Relaxed structures: I41/amd LuVO4(100) on P-3m1 CaMg2N2(0001)

1 cell of LuVO4(100) on 4 of CaMg2N2(0001), with [001] along [1-100]; the film is strained by +1.5% and −1.5% in the plane and +0.4% along its normal. The learned potential PET-MAD placed the film on the substrate, for up to three pairs of terminations. DFT then relaxed up to 6 Å on each side of the interface, with the rest of the substrate held and the rest of the film rigid, and the same atoms of each slab alone.

The interface (12 Ca, 12 Lu, 24 Mg, 24 N, 48 O and 12 V atoms), relaxed in r2SCAN+rVV10:
132
Lattice="0 6.1023 0 -7.0463 0 0 0 0 51.84" pbc="T T F"
Mg -5.285 1.019 6.779
Mg -1.761 1.019 6.779
Mg -3.523 4.07 6.779
Mg 0 4.07 6.779
N -3.522 2.035 7.37
N 0.001 2.035 7.37
N -5.284 5.086 7.37
N -1.761 5.086 7.37
Ca -7.04 0.004 8.972
Ca -3.517 0.004 8.972
Ca -5.278 3.055 8.972
Ca -1.755 3.055 8.972
N -5.284 1.017 10.598
N -1.761 1.017 10.598
N -7.045 4.068 10.598
N -3.522 4.068 10.598
Mg -3.522 2.034 11.143
Mg 0.001 2.034 11.143
Mg -5.284 5.085 11.143
Mg -1.761 5.085 11.143
Mg -5.285 1.017 12.832
Mg -1.762 1.017 12.832
Mg -3.523 4.068 12.832
Mg 0 4.068 12.832
N -3.523 2.034 13.39
N 0 2.034 13.39
N -5.285 5.085 13.39
N -1.762 5.085 13.39
Ca -3.523 0 15.007
Ca 0 0 15.007
Ca -5.285 3.051 15.007
Ca -1.762 3.051 15.007
N -5.285 1.017 16.624
N -1.762 1.017 16.624
N -3.523 4.068 16.624
N 0 4.068 16.624
Mg -3.523 2.034 17.182
Mg 0 2.034 17.182
Mg -5.285 5.085 17.182
Mg -1.762 5.085 17.182
Mg -5.283 1.021 18.895
Mg -1.763 1.022 18.895
Mg -3.523 4.059 18.879
Mg 0 4.063 18.873
N -3.523 2.04 19.43
N 0 2.042 19.435
N -5.287 5.073 19.422
N -1.759 5.073 19.422
Ca -0.001 0.011 21.043
Ca -3.522 6.088 21.04
Ca -5.293 3.036 21.092
Ca -1.752 3.038 21.094
N -5.283 0.998 22.459
N -1.763 0.998 22.46
N -3.523 4.069 22.747
N 0 4.063 22.893
Mg -3.523 1.976 23.189
Mg -7.045 1.914 23.302
Mg -5.269 5.136 23.307
Mg -1.777 5.136 23.313
O -7.04 0.821 25.093
O -3.525 1.629 25.118
O -2.198 5.361 26.047
O -4.839 5.362 26.071
V -3.516 0.378 26.258
V -7.044 1.892 26.404
O -5.725 2.998 26.366
O -1.312 3.002 26.357
Lu -3.519 3.427 26.376
Lu -7.042 4.938 26.394
O -0.009 0.739 27.671
O -3.503 1.334 27.66
O -3.516 3.819 28.491
O -7.042 4.468 28.513
Lu -7.041 0.307 29.836
Lu -3.517 1.853 29.823
O -5.723 2.274 29.792
O -1.318 2.3 29.823
V -7.032 3.358 29.821
V -3.527 4.915 29.821
O -4.833 6 29.805
O -2.197 5.973 29.836
O -3.585 3.837 31.136
O -6.974 4.439 31.134
O -0.048 0.78 31.969
O -3.465 1.391 31.971
V -3.532 0.321 33.296
V -7.029 1.85 33.294
O -5.698 2.921 33.299
O -1.287 2.919 33.29
Lu -3.514 3.368 33.295
Lu -0.004 4.902 33.296
O -4.867 5.356 33.3
O -2.227 5.356 33.291
O -0.062 0.785 34.622
O -3.451 1.388 34.62
O -3.571 3.832 35.455
O -6.988 4.442 35.457
Lu -7.038 0.317 36.781
Lu -3.527 1.851 36.782
O -5.751 2.305 36.777
O -1.343 2.305 36.786
V -0.009 3.372 36.782
V -3.506 4.901 36.78
O -4.81 5.971 36.776
O -2.175 5.972 36.785
O -3.585 3.837 38.108
O -6.974 4.439 38.106
O -0.048 0.78 38.941
O -3.465 1.391 38.943
V -3.509 0.322 40.261
V -0.005 1.849 40.259
O -5.723 2.906 40.258
O -1.315 2.924 40.274
Lu -3.522 3.385 40.293
Lu -7.04 4.888 40.291
O -2.201 5.344 40.275
O -4.841 5.373 40.26
O 0 0.756 41.57
O -3.514 1.415 41.571
O -3.523 3.847 42.473
O -7.033 4.423 42.472
Lu -7.044 0.294 43.7
Lu -3.521 1.867 43.702
O -5.738 2.263 43.906
O -1.301 2.271 43.898
V -7.04 3.395 43.863
V -3.52 4.872 43.865
O -4.824 5.999 43.904
O -2.216 6.003 43.906
O -3.523 3.698 45.04
O -7.045 4.567 45.038

The strained slab of I41/amd LuVO4(100) alone (12 Lu, 48 O and 12 V atoms), relaxed in r2SCAN+rVV10:
72
Lattice="0 6.1023 0 -7.0463 0 0 0 0 33.6" pbc="T T F"
O -7.036 0.634 6.846
O -3.52 1.511 6.847
V -3.515 0.333 8.018
V -7.04 1.812 8.017
O -5.733 2.947 7.991
O -1.298 2.95 7.979
O -4.822 5.3 7.993
O -2.212 5.297 7.98
Lu -3.515 3.335 8.177
Lu -7.04 4.912 8.176
O -0.005 0.777 9.403
O -3.504 1.369 9.404
O -3.513 3.785 10.287
O -7.041 4.463 10.286
Lu -7.04 0.312 11.559
Lu -3.514 1.834 11.56
O -5.722 2.267 11.565
O -1.314 2.293 11.597
V -7.029 3.349 11.585
V -3.525 4.9 11.586
O -4.832 5.982 11.565
O -2.195 5.957 11.597
O -3.582 3.824 12.898
O -6.971 4.427 12.896
O -0.046 0.767 13.731
O -3.462 1.378 13.733
V -3.529 0.308 15.058
V -7.027 1.837 15.056
O -5.695 2.908 15.061
O -1.284 2.906 15.052
Lu -3.512 3.355 15.057
Lu -0.001 4.889 15.058
O -4.864 5.343 15.062
O -2.225 5.343 15.053
O -0.059 0.773 16.384
O -3.448 1.375 16.382
O -3.569 3.819 17.217
O -6.985 4.429 17.219
Lu -7.035 0.304 18.543
Lu -3.524 1.838 18.544
O -5.748 2.292 18.538
O -1.341 2.292 18.548
V -0.006 3.359 18.544
V -3.504 4.888 18.542
O -4.807 5.958 18.538
O -2.172 5.959 18.547
O -3.582 3.824 19.869
O -6.971 4.427 19.868
O -0.046 0.767 20.703
O -3.462 1.378 20.705
V -3.506 0.309 22.023
V -0.002 1.836 22.02
O -5.72 2.894 22.02
O -1.313 2.911 22.036
O -2.199 5.331 22.037
O -4.838 5.36 22.022
Lu -3.519 3.372 22.055
Lu -7.037 4.876 22.053
O -7.044 0.744 23.332
O -3.512 1.402 23.333
O -3.52 3.834 24.235
O -7.031 4.41 24.234
Lu -7.042 0.281 25.461
Lu -3.519 1.854 25.464
V -7.037 3.382 25.625
V -3.518 4.859 25.627
O -5.736 2.25 25.668
O -1.299 2.258 25.66
O -4.822 5.986 25.666
O -2.214 5.99 25.668
O -3.521 3.686 26.802
O -7.043 4.554 26.8
